Relaxed structures: Im-3m Li(111) on Fm-3m Pt(111)

1 cell of Li(111) on 3 of Pt(111), with [1-10] along [1-21]; the film is strained by −1.9% and −1.9% in the plane and +1.1% along its normal. The learned potential PET-MAD placed the film on the substrate, for up to three pairs of terminations. DFT then relaxed up to 6 Å on each side of the interface, with the rest of the substrate held and the rest of the film rigid, and the same atoms of each slab alone.

The interface (Li12Pt18), relaxed in r2SCAN+rVV10:
30
Lattice="0 4.8199 0 -4.1741 -2.4099 0 0 0 38.4" pbc="T T F"
Pt -2.781 -1.602 7.504
Pt -4.172 0.808 7.504
Pt -1.389 0.808 7.504
Pt -4.173 -0.803 9.795
Pt -1.391 -0.803 9.795
Pt -2.782 1.607 9.795
Pt -2.783 0 12.047
Pt 0 0 12.047
Pt -1.391 2.41 12.047
Pt -4.155 0.796 14.281
Pt -1.372 0.795 14.28
Pt -2.764 3.205 14.281
Pt -4.152 -0.815 16.543
Pt -2.766 1.602 16.545
Pt -1.365 4.015 16.543
Pt -1.364 2.408 18.845
Pt -2.758 -0.008 18.856
Pt -4.151 2.406 18.911
Li -4.161 -0.733 20.846
Li -2.682 1.572 20.831
Li -1.409 3.964 20.859
Li -4.032 2.459 23.151
Li -2.639 0.054 23.724
Li -1.244 2.466 24.598
Li -4.016 2.474 25.951
Li -2.622 0.063 26.837
Li -1.229 2.474 27.965
Li -4.012 2.473 28.996
Li -2.619 0.065 29.691
Li -1.227 2.474 31.04

The strained slab of Im-3m Li(111) alone (Li12), relaxed in r2SCAN+rVV10:
12
Lattice="0 4.8199 0 -4.1741 -2.4099 0 0 0 25.6" pbc="T T F"
Li -4.018 2.479 7.055
Li -2.623 0.073 8.339
Li -1.232 2.477 9.055
Li -4.014 2.472 10.177
Li -2.616 0.064 11.275
Li -1.22 2.473 12.202
Li -3.998 2.469 13.332
Li -2.604 0.059 14.219
Li -1.211 2.469 15.347
Li -3.994 2.468 16.378
Li -2.601 0.06 17.073
Li -1.209 2.47 18.422
